Relaxed surfaces of Bi2Sr2ZnTi3O12 (Cm)

Miller indices refer to the conventional cell with roughly a = 10.9 Å, b = 10.8 Å, c = 4.6 Å, beta = 89.1°. A slab's termination, or an adsorbate's site, needn't be the most stable one. Unless it was free, the lattice is the bulk crystal's, which may come from another functional.

A (22-1) slab (8 Bi, 48 O, 8 Sr, 12 Ti and 4 Zn atoms), relaxed in r2SCAN with the first 32 atoms held:
80
Lattice="7.6522 0 0 -0.1901 12.0037 0 0 0 27.0036" pbc="T T F"
Bi 1.852 1.63 11.481
Sr 5.69 1.926 11.789
Zn 7.548 5.035 11.829
Ti 3.701 5.069 11.785
Sr 1.801 7.949 11.764
Ti 3.636 11.002 11.812
Ti 7.397 11.048 11.811
Bi 5.877 7.647 11.874
O 5.494 11.36 11.95
O 5.52 5.526 12.137
O 1.69 11.492 12.113
O 1.851 5.436 12.201
O 7.316 7.224 13.382
O 3.688 1.25 13.539
O 3.53 10.077 13.464
O 3.665 4.219 13.615
O 3.723 7.21 13.621
O 7.39 10.312 13.573
O 7.605 1.182 13.651
O -0.058 4.189 13.674
Bi 1.799 5.159 14.401
Ti 3.773 2.527 14.731
Ti 7.534 2.573 14.731
Sr 5.636 5.455 14.709
Ti 3.647 8.598 14.704
Zn 7.495 8.564 14.749
Sr 1.747 11.478 14.684
Bi 5.823 11.176 14.794
O 5.63 2.886 14.869
O 1.827 3.017 15.033
O 1.797 8.965 15.121
O 5.467 9.056 15.057
O 7.58 3.096 7.711
O 3.524 8.833 7.726
O -0.033 8.997 7.817
O 3.606 5.803 7.962
O -0.04 5.861 8.099
O 3.744 11.732 8.089
Sr 5.493 10.045 8.434
Bi 1.883 9.832 8.533
Bi 6.146 4.227 8.678
Sr 1.846 4.374 8.763
Ti 3.727 7.25 8.859
Ti 7.478 7.432 8.889
Ti 3.826 1.17 9.016
Zn 7.61 1.752 9.035
O 5.458 1.958 9.065
O 5.586 7.72 9.115
O 2.074 1.879 9.186
O 1.763 7.824 9.317
O 7.345 3.664 10.431
O 3.464 9.777 10.594
O 0.022 0.666 10.66
O 3.634 6.598 10.674
O 7.455 6.809 10.741
O 3.749 0.687 10.832
O 3.687 3.634 10.784
O -0.134 9.662 10.792
O 3.53 1.516 16.38
O 7.437 1.737 16.446
O 3.709 4.856 16.363
O 3.733 10.578 16.502
O 7.205 10.812 16.5
O 7.5 7.718 16.586
O 7.563 4.718 16.724
O 3.626 7.761 16.676
Bi 1.819 8.687 17.279
Ti 3.733 0.074 17.492
Sr 5.587 9.043 17.48
Ti 7.494 6.193 17.645
Sr 1.929 3.092 17.657
Zn 0.324 0.209 17.777
Ti 3.769 5.817 17.844
Bi 6.096 2.414 18.016
O 5.702 6.424 18.183
O 1.645 6.582 18.173
O 1.972 11.903 18.287
O 5.305 0.441 18.379
O 0.127 1.841 18.988
O 3.419 4.58 18.966

A (010) slab (4 Bi, 24 O, 4 Sr, 6 Ti and 2 Zn atoms), relaxed in r2SCAN with the first 14 atoms held:
40
Lattice="4.5807 0 0 0.1786 10.8791 0 0 0 28.8304" pbc="T T F"
O 2.486 1.462 13.032
O 2.544 4.063 13.081
O 2.62 6.969 13.092
O 2.414 9.669 13.121
Sr 4.113 0.009 14.392
O 0.213 2.739 14.443
Ti 1.974 2.814 14.44
Sr 4.202 5.448 14.438
O 0.302 8.179 14.387
Ti 2.063 8.253 14.391
O 2.53 1.53 15.738
O 2.325 4.229 15.71
O 2.633 9.503 15.749
O 2.575 6.901 15.799
O 2.365 9.295 7.849
Sr 4.072 10.578 8.947
Ti 1.935 8.272 9.206
O 0.163 8.267 9.316
O 2.541 6.772 10.336
O 2.599 1.406 10.435
O 2.374 9.613 10.444
Bi 4.127 7.584 11.557
Ti 1.91 0.04 11.744
O 0.154 0.355 11.812
Bi 3.818 2.558 11.779
Zn 2 5.518 11.852
O 0.097 5.575 11.876
O 0.008 0.135 16.955
Zn 1.911 0.078 16.979
O 0.244 5.795 17.018
Ti 1.999 5.48 17.086
Bi 3.908 7.998 17.051
Bi 4.037 2.145 17.273
O 2.285 4.173 18.387
O 2.689 6.846 18.395
O 2.452 1.333 18.494
O 0.074 2.827 19.514
Ti 1.846 2.832 19.625
Sr 3.983 5.139 19.883
O 2.276 3.855 20.981

A (001) slab (6 Bi, 36 O, 6 Sr, 9 Ti and 3 Zn atoms), relaxed in r2SCAN with the first 24 atoms held:
60
Lattice="7.6522 0 0 0.0832 7.6518 0 0 0 28.9807" pbc="T T F"
Bi 1.852 1.832 11.855
Bi 6.013 5.948 12.12
Sr 5.69 1.876 12.28
Sr 1.938 5.669 12.28
O 7.453 7.372 12.772
O 3.688 3.648 12.895
O 7.605 3.777 12.916
O 3.86 7.564 12.916
Ti 3.773 3.732 14.64
Ti 7.534 3.702 14.675
Ti 3.784 7.493 14.675
Zn 7.631 7.549 14.679
O 5.63 3.606 15.003
O 3.667 5.591 15.003
O 3.665 1.787 15.209
O 7.594 1.851 15.225
O 1.827 3.646 15.209
O 1.934 7.574 15.225
O 7.527 5.522 15.253
O 5.603 7.466 15.253
Bi 1.799 1.779 16.435
Bi 5.96 5.895 16.701
Sr 5.636 1.823 16.86
Sr 1.884 5.616 16.86
Sr 5.892 1.605 8.194
Sr 1.669 5.874 8.194
O 7.651 7.568 8.161
O 3.759 3.718 8.364
O 7.663 3.78 8.396
O 3.864 7.621 8.396
Ti 3.821 3.78 10.049
Ti 7.569 3.746 10.105
Ti 3.829 7.527 10.105
Zn 7.684 7.601 10.052
O 5.685 3.64 10.51
O 3.702 5.645 10.51
O 3.726 1.828 10.687
O 7.624 1.889 10.702
O 1.868 3.706 10.687
O 7.608 5.59 10.709
O 5.672 7.547 10.709
O 1.972 7.603 10.702
O 7.365 7.285 17.537
O 3.667 3.627 17.6
O 7.521 3.772 17.681
O 3.854 7.479 17.681
Ti 3.681 3.641 19.318
Ti 7.516 3.671 19.414
Zn 7.512 7.431 19.441
Ti 3.753 7.476 19.414
O 3.618 1.757 19.891
O 1.797 3.599 19.891
O 5.564 3.682 19.855
O 3.742 5.524 19.855
O 7.554 1.81 19.981
O 1.892 7.534 19.981
O 7.44 5.449 20.189
O 5.53 7.38 20.189
Bi 1.732 1.714 21.026
Bi 5.558 5.498 21.123

A (100) slab (4 Bi, 24 O, 4 Sr, 6 Ti and 2 Zn atoms), relaxed in r2SCAN with the first 16 atoms held:
40
Lattice="4.5807 0 0 0 10.7629 0 0 0 26.1132" pbc="T T F"
O 4.521 5.381 11.441
O 0.061 0 11.588
Ti 1.804 0 11.736
Zn 1.842 5.381 11.724
Sr 4.024 2.668 11.754
Sr 4.024 8.095 11.754
O 2.146 1.396 12.974
O 2.146 9.367 12.974
O 2.365 4.025 13.14
O 2.365 6.738 13.14
Ti 1.795 2.666 14.389
Bi 3.554 5.381 14.428
Ti 1.795 8.097 14.389
O 0.034 2.663 14.464
O 0.034 8.1 14.464
Bi 3.813 0 14.845
O 2.343 1.536 7.662
O 2.343 9.227 7.662
Bi 3.504 0 8.555
Ti 1.848 2.525 9.118
Ti 1.848 8.238 9.118
O 0.115 2.732 9.272
O 0.115 8.031 9.272
Bi 4.078 5.381 9.41
O 2.447 4.097 9.979
O 2.447 6.666 9.979
O 2.401 1.273 10.328
O 2.401 9.49 10.328
O 2.286 4.064 15.628
O 2.286 6.699 15.628
O 2.394 1.37 15.739
O 2.394 9.393 15.739
Zn 1.595 0 16.826
O 4.348 5.381 16.833
O 4.356 0 17
Ti 1.557 5.381 17.207
Sr 3.863 3.018 17.329
Sr 3.863 7.745 17.329
O 1.687 3.855 18.157
O 1.687 6.908 18.157

A (110) slab (4 Bi, 24 O, 4 Sr, 6 Ti and 2 Zn atoms), relaxed in r2SCAN with the first 20 atoms held:
40
Lattice="4.5807 0 0 0.0893 7.6517 0 0 0 28.8377" pbc="T T F"
O 2.441 7.613 11.435
O 2.146 3.824 11.501
Sr 4.024 5.585 11.548
Bi 3.813 1.511 11.825
O 4.432 0.064 13.257
O 2.352 1.885 13.379
Ti 1.795 3.711 13.4
O 4.615 3.655 13.45
O 2.365 5.554 13.486
Zn 1.842 7.515 13.455
Sr 3.934 1.75 15.406
O 2.307 3.74 15.351
Bi 3.554 5.593 15.358
O 2.365 7.463 15.416
O 2.057 1.778 17.167
O 4.553 3.745 17.185
O 2.307 5.579 17.21
Ti 1.715 3.64 17.29
Ti 1.795 7.53 17.26
O 4.615 7.48 17.315
O 2.5 3.829 7.746
O 2.562 7.502 7.755
Bi 3.702 5.61 7.869
Sr 4.036 1.836 8.061
O 1.983 1.848 9.444
O 0.059 3.958 9.484
O 2.448 5.656 9.587
O 0.132 7.415 9.563
Ti 1.907 7.576 9.603
Ti 1.822 3.739 9.664
O 2.042 3.743 19.118
O 2.278 7.511 19.077
Sr 3.88 5.554 19.364
Bi 3.721 1.462 19.733
O 4.436 3.534 20.842
Ti 1.606 3.647 20.926
O 4.384 7.493 20.888
O 2.128 1.766 21.135
Zn 1.706 7.329 21.078
O 1.999 5.39 21.259

A (111) slab (6 Bi, 36 O, 6 Sr, 9 Ti and 3 Zn atoms), relaxed in r2SCAN with the first 20 atoms held:
60
Lattice="7.6522 0 0 0.0298 8.8725 0 0 0 26.7073" pbc="T T F"
O 7.594 5.228 11.65
O 3.665 5.165 11.67
Ti 3.701 3.223 12.217
Zn 7.548 3.273 12.191
O 1.851 3.576 12.646
O 7.552 8.005 12.628
O 5.52 3.499 12.725
Bi 1.799 5.791 12.724
O 3.634 7.884 12.678
Sr 5.636 6.048 13.065
O 3.584 1.763 13.48
O 7.444 1.833 13.729
Ti 3.72 8.857 14.129
Ti 7.48 8.849 14.174
O 5.547 0.063 14.504
O 7.316 4.456 14.599
O 3.723 4.694 14.624
O 1.744 0.204 14.66
Bi 5.877 2.9 14.776
Sr 1.801 2.744 15.057
O 0.055 2.648 7.32
O 3.658 2.515 7.475
Bi 1.76 3.605 7.999
Sr 5.691 3.873 8.069
Zn 7.604 1.225 8.658
O 7.529 5.377 8.777
O 3.875 5.48 8.769
Ti 3.722 1.341 8.92
O 5.597 1.415 8.948
O 1.841 1.77 9.121
O 3.607 8.437 9.473
O 7.512 8.364 9.676
Ti 7.522 6.438 10.139
Ti 3.79 6.532 10.104
O 5.624 6.739 10.612
O 3.802 2.248 10.717
O 1.826 6.732 10.709
Bi 5.945 0.443 10.92
O 7.455 1.893 10.881
Sr 1.771 0.357 11.201
O 3.631 7.441 15.61
O 7.527 7.559 15.633
Zn 7.46 5.584 16.129
Ti 3.661 5.571 16.152
O 1.767 5.839 16.533
O 5.514 5.608 16.642
Bi 1.739 8.126 16.643
O 3.472 1.221 16.687
O 7.59 1.39 16.668
Sr 5.573 8.376 17.06
O 3.464 3.932 17.424
O 7.485 3.979 17.775
Ti 3.585 2.266 18.08
Ti 7.476 2.272 18.177
O 3.821 6.639 18.437
O 5.497 1.953 18.57
O 7.139 6.796 18.634
O 1.743 2.212 18.81
Sr 1.682 5.274 18.81
Bi 5.559 5.473 18.784

A (11-1) slab (12 Bi, 72 O, 12 Sr, 18 Ti and 6 Zn atoms), relaxed in r2SCAN with the first 44 atoms held:
120
Lattice="8.9642 0 0 0.2334 15.3027 0 0 0 27.1299" pbc="T T F"
O 5.326 3.988 11.61
O 5.442 11.639 11.61
O 5.454 0.125 11.789
O 5.57 7.777 11.789
Zn 3.417 0.052 12.331
Ti 3.522 3.898 12.3
Zn 3.533 7.703 12.331
Ti 3.638 11.55 12.3
O 8.305 3.975 12.715
O 8.421 11.626 12.715
O 8.144 0.06 12.799
O 3.812 2.074 12.783
O 3.761 5.745 12.814
O 8.261 7.711 12.799
O 3.928 9.726 12.783
O 3.878 13.396 12.814
Bi 5.896 1.686 13.225
Sr 6.28 5.756 13.219
Bi 6.013 9.337 13.225
Sr 6.397 13.408 13.219
O 2.015 0.027 13.8
O 2.123 3.955 13.754
O 2.132 7.679 13.8
O 2.239 11.606 13.754
Ti 0.145 0.116 14.273
Ti 0.158 3.877 14.258
Ti 0.261 7.767 14.273
Ti 0.275 11.529 14.258
O 4.983 0.26 14.512
O 0.424 2.016 14.506
O 5.1 7.911 14.512
O 0.541 9.667 14.506
O 4.947 3.854 14.734
O 0.553 5.818 14.703
O 5.064 11.505 14.734
O 0.67 13.469 14.703
Bi 2.784 5.812 14.803
Bi 2.901 13.463 14.803
Sr 2.905 1.972 15.191
Sr 3.022 9.623 15.191
O 7.712 4.005 15.52
O 7.829 11.656 15.52
O 7.84 0.143 15.699
O 7.957 7.794 15.699
O 2.99 0.157 7.753
O 2.913 7.514 7.84
O 3.145 11.379 7.909
O 1.787 4.783 7.977
Sr 4.406 13.365 8.228
Ti 0.567 3.659 8.254
O 1.24 2.098 8.598
Zn 1.223 7.722 8.622
Zn 1.543 15.278 8.727
O 6.099 11.736 8.81
O 5.855 4.033 8.868
O 5.547 0.087 9.02
O 1.433 9.641 8.978
Ti 1.823 11.459 9.019
O 1.661 13.348 9.05
Bi 3.783 1.482 9.096
Sr 3.857 5.553 9.114
O 5.586 7.464 9.062
Bi 3.76 8.963 9.067
O 8.732 7.355 9.745
O 8.713 4.09 9.844
O 8.63 0 9.86
O 8.844 11.62 9.959
Ti 6.677 3.855 10.348
Ti 6.77 7.719 10.314
Ti 6.878 11.513 10.282
Ti 6.723 0.112 10.356
O 7.129 9.549 10.546
O 2.611 0.498 10.565
O 2.722 7.74 10.569
O 7.046 2.009 10.657
O 2.584 11.38 10.839
O 7.243 13.506 10.828
O 2.507 3.936 10.879
O 7.146 5.785 10.953
Bi 0.47 13.446 10.963
Bi 0.305 5.789 11.143
Sr 0.593 1.965 11.212
Sr 0.574 9.569 11.286
Zn 5.708 0.062 16.224
Ti 6.016 3.922 16.208
Ti 6.077 11.563 16.19
Zn 5.672 7.748 16.355
O 6.004 2.059 16.634
O 6.201 9.818 16.715
O 1.884 11.577 16.695
O 6.238 13.488 16.702
O 1.321 0.184 16.837
O 1.771 3.649 16.785
O 5.372 5.751 16.761
O 3.828 8.455 17.147
Sr 8.877 13.328 17.117
Bi 8.198 1.54 17.216
Bi 8.327 9.045 17.334
Sr 8.785 5.503 17.451
O 4.119 0.117 17.593
O 4.585 11.779 17.823
O 1.083 7.641 17.855
O 6.673 3.999 18.194
Ti 2.79 11.759 18.187
Ti 2.68 15.287 18.205
O 6.924 7.761 18.277
O 7.159 0.133 18.483
Ti 2.16 3.46 18.541
Ti 2.685 8.309 18.515
O 7.31 11.931 18.667
O 3.925 4.044 18.836
O 2.327 13.491 18.787
Bi 6.001 13.479 18.788
Sr 5.229 1.968 18.931
Bi 5.376 5.641 18.893
Sr 5.383 9.606 18.978
O 2.363 1.586 19.107
O 2.694 10.145 19.113
O 0.927 4.377 19.281
O 3.775 7.454 19.599

A (22-1) slab (16 Bi, 96 O, 16 Sr, 24 Ti and 8 Zn atoms), relaxed in r2SCAN with the first 64 atoms held:
160
Lattice="7.6522 0 0 -0.3803 24.0073 0 0 0 27.0036" pbc="T T F"
Bi 1.852 1.63 11.481
Bi 1.662 13.633 11.481
Sr 5.69 1.926 11.789
Zn 7.548 5.035 11.829
Ti 3.701 5.069 11.785
Sr 1.801 7.949 11.764
Ti 3.636 11.002 11.812
Ti 7.397 11.048 11.811
Sr 5.499 13.93 11.789
Zn 7.358 17.039 11.829
Ti 3.511 17.072 11.785
Sr 1.611 19.953 11.764
Ti 3.446 23.005 11.812
Ti 7.207 23.051 11.811
Bi 5.877 7.647 11.874
O 5.494 11.36 11.95
Bi 5.686 19.65 11.874
O 5.304 23.364 11.95
O 5.52 5.526 12.137
O 1.69 11.492 12.113
O 5.33 17.53 12.137
O 1.5 23.495 12.113
O 1.851 5.436 12.201
O 1.66 17.439 12.201
O 7.316 7.224 13.382
O 7.126 19.227 13.382
O 3.688 1.25 13.539
O 3.53 10.077 13.464
O 3.498 13.254 13.539
O 3.34 22.081 13.464
O 3.665 4.219 13.615
O 3.723 7.21 13.621
O 7.39 10.312 13.573
O 3.475 16.222 13.615
O 3.533 19.213 13.621
O 7.2 22.316 13.573
O 7.605 1.182 13.651
O -0.058 4.189 13.674
O 7.415 13.186 13.651
O -0.248 16.192 13.674
Bi 1.799 5.159 14.401
Bi 1.609 17.163 14.401
Ti 3.773 2.527 14.731
Ti 7.534 2.573 14.731
Sr 5.636 5.455 14.709
Ti 3.647 8.598 14.704
Zn 7.495 8.564 14.749
Sr 1.747 11.478 14.684
Ti 3.583 14.531 14.731
Ti 7.344 14.577 14.731
Sr 5.446 17.459 14.709
Ti 3.457 20.602 14.704
Zn 7.305 20.568 14.749
Sr 1.557 23.482 14.684
Bi 5.823 11.176 14.794
Bi 5.633 23.18 14.794
O 5.63 2.886 14.869
O 5.44 14.89 14.869
O 1.827 3.017 15.033
O 1.637 15.021 15.033
O 1.797 8.965 15.121
O 5.467 9.056 15.057
O 1.607 20.969 15.121
O 5.277 21.059 15.057
O 7.579 3.096 7.712
O 3.521 8.835 7.723
O 7.389 15.1 7.712
O 3.331 20.838 7.723
O -0.032 8.998 7.813
O -0.223 21.002 7.813
O 3.602 5.803 7.961
O 3.412 17.806 7.961
O -0.04 5.86 8.098
O 3.743 11.735 8.088
O -0.231 17.864 8.098
O 3.553 23.739 8.088
Sr 5.491 10.044 8.421
Sr 5.301 22.047 8.421
Bi 1.88 9.832 8.53
Bi 1.689 21.836 8.53
Bi 6.145 4.229 8.677
Bi 5.955 16.232 8.677
Sr 1.846 4.375 8.769
Sr 1.656 16.379 8.769
Ti 3.725 7.25 8.858
Ti 7.476 7.432 8.887
Ti 3.535 19.254 8.858
Ti 7.285 19.435 8.887
Ti 3.825 1.171 9.017
Zn 7.608 1.754 9.038
Ti 3.635 13.175 9.017
Zn 7.418 13.758 9.038
O 5.459 1.955 9.068
O 5.586 7.722 9.107
O 5.269 13.959 9.068
O 5.396 19.725 9.107
O 2.07 1.877 9.192
O 1.88 13.88 9.192
O 1.761 7.826 9.316
O 1.571 19.83 9.316
O 7.344 3.663 10.43
O 7.153 15.666 10.43
O 3.464 9.778 10.597
O 3.274 21.781 10.597
O 0.019 0.668 10.666
O 3.635 6.6 10.672
O 7.453 6.81 10.738
O -0.171 12.672 10.666
O 3.445 18.604 10.672
O 7.263 18.814 10.738
O 3.749 0.686 10.834
O 3.686 3.633 10.783
O -0.132 9.666 10.791
O 3.559 12.69 10.834
O 3.496 15.636 10.783
O -0.322 21.669 10.791
O 7.498 4.807 16.245
O 7.308 16.81 16.245
O 3.731 4.71 16.257
O 3.541 16.714 16.257
O 3.637 1.574 16.392
O 7.216 10.813 16.445
O 3.447 13.577 16.392
O 7.026 22.816 16.445
O 7.488 1.916 16.634
O 3.64 7.69 16.554
O 7.298 13.92 16.634
O 3.45 19.694 16.554
O -0.089 7.667 16.695
O -0.279 19.67 16.695
O 3.856 10.752 16.913
O 3.665 22.756 16.913
Bi 1.775 8.436 17.298
Bi 1.585 20.44 17.298
Zn 0.366 0.249 17.47
Sr 5.589 8.869 17.462
Zn 0.175 12.253 17.47
Sr 5.399 20.873 17.462
Ti 3.759 0.324 17.717
Bi 5.76 2.992 17.74
Sr 1.845 3.136 17.658
Ti 3.771 5.689 17.724
Ti 7.46 5.749 17.702
Ti 3.569 12.327 17.717
Bi 5.57 14.996 17.74
Sr 1.655 15.139 17.658
Ti 3.581 17.693 17.724
Ti 7.27 17.753 17.702
O 5.618 6.298 17.9
O 5.428 18.301 17.9
O 1.79 6.263 17.986
O 1.6 18.267 17.986
O 2.018 0.542 18.333
O 1.828 12.546 18.333
O 5.233 1.016 18.582
O 5.043 13.019 18.582
O 7.37 4.189 18.741
O 7.18 16.193 18.741
O 3.802 4.298 18.806
O 3.612 16.302 18.806

A (110) slab (12 Bi, 72 O, 12 Sr, 18 Ti and 6 Zn atoms), relaxed in r2SCAN with the first 48 atoms held:
120
Lattice="7.6522 0 0 -0.1603 13.7412 0 0 0 30.7669" pbc="T T F"
O 0.063 0.15 13.257
O 0.009 4.73 13.257
O -0.044 9.311 13.257
O 3.656 0.008 13.45
O 1.859 2.251 13.379
Ti 3.678 2.828 13.4
O 3.602 4.589 13.45
O 1.805 6.831 13.379
Ti 3.625 7.409 13.4
O 3.549 9.169 13.45
O 1.752 11.412 13.379
Ti 3.571 11.989 13.4
O 5.528 2.28 13.486
Zn 7.483 2.826 13.455
O 5.475 6.861 13.486
Zn 7.43 7.406 13.455
O 5.421 11.441 13.486
Zn 7.376 11.987 13.455
Sr 1.743 0.667 15.406
Bi 5.58 1.091 15.358
O 3.713 2.317 15.351
O 7.437 2.302 15.416
Sr 1.689 5.247 15.406
Bi 5.527 5.672 15.358
O 3.66 6.897 15.351
O 7.383 6.883 15.416
Sr 1.636 9.827 15.406
Bi 5.473 10.252 15.358
O 3.607 11.478 15.351
O 7.33 11.463 15.416
O 3.744 0.072 17.185
O 5.552 2.338 17.21
O 1.748 2.544 17.167
O 3.691 4.652 17.185
O 5.499 6.919 17.21
O 1.695 7.125 17.167
O 3.638 9.233 17.185
O 5.445 11.499 17.21
O 1.642 11.705 17.167
O 7.479 0.053 17.315
Ti 3.606 2.908 17.29
Ti 7.497 2.873 17.26
O 7.426 4.633 17.315
Ti 3.552 7.489 17.29
Ti 7.444 7.453 17.26
O 7.373 9.214 17.315
Ti 7.39 12.034 17.26
Ti 3.499 12.069 17.29
O 7.442 11.132 7.829
O 3.782 2.246 7.886
O 7.57 2.235 7.871
O 3.691 11.095 7.881
Bi 5.651 1.113 7.982
Bi 5.533 9.825 7.967
Sr 1.866 0.686 8.114
Sr 1.76 9.519 8.239
O 1.801 7.019 9.169
O 3.981 8.666 9.154
O 7.244 8.741 9.279
O 5.643 6.581 9.402
O 3.998 13.68 9.433
O 1.736 11.917 9.456
Ti 7.441 11.903 9.51
O 7.093 13.661 9.478
O 5.665 2.446 9.643
Ti -0.01 2.976 9.601
Ti 3.66 3.054 9.623
Ti 3.666 6.908 9.649
Ti 7.432 6.944 9.629
O 5.547 11.136 9.635
Ti 3.641 11.936 9.591
O 1.849 2.494 9.676
O 3.69 4.829 9.689
O -0.042 4.741 9.845
O -0.119 11.289 11.34
O 7.59 2.245 11.41
O -0.076 6.89 11.43
O 3.728 7.044 11.449
O 3.816 2.564 11.483
O 3.645 11.522 11.459
Sr 5.587 0.698 11.571
Sr 5.561 5.085 11.619
Sr 5.507 9.695 11.644
Bi 1.5 0.819 11.855
Bi 1.493 5.288 11.876
Bi 1.439 9.93 11.9
O 7.495 2.391 19.088
O 7.413 6.885 19.05
O 3.611 7.07 19.133
O 7.395 11.549 19.088
O 3.62 11.744 19.13
O 3.782 2.69 19.151
Sr 5.433 5.294 19.181
Sr 5.571 0.731 19.291
Sr 5.423 9.915 19.321
Bi 1.316 5.528 19.537
Bi 1.456 0.817 19.732
Bi 1.347 10.087 19.708
O 3.585 0.24 20.819
O 7.476 0.27 20.872
O 3.515 9.289 20.904
O 7.361 9.541 20.873
Ti 3.53 12.216 20.925
Ti 3.639 2.89 20.972
O 1.654 7.069 21.033
Zn 7.321 2.849 21.054
O -0.03 4.773 21.059
O 5.433 6.92 21.055
Ti 3.535 7.568 21.075
O 1.669 11.656 21.138
Zn 7.164 12.096 21.089
O 1.775 2.353 21.215
O 3.432 4.644 21.227
O 5.24 11.802 21.299
O 5.391 2.619 21.379
Zn 7.324 7.78 21.496
Bi 5.418 5.761 22.806
Sr 1.563 5.604 22.918
O 3.627 6.952 22.939
O 7.154 6.853 23.21
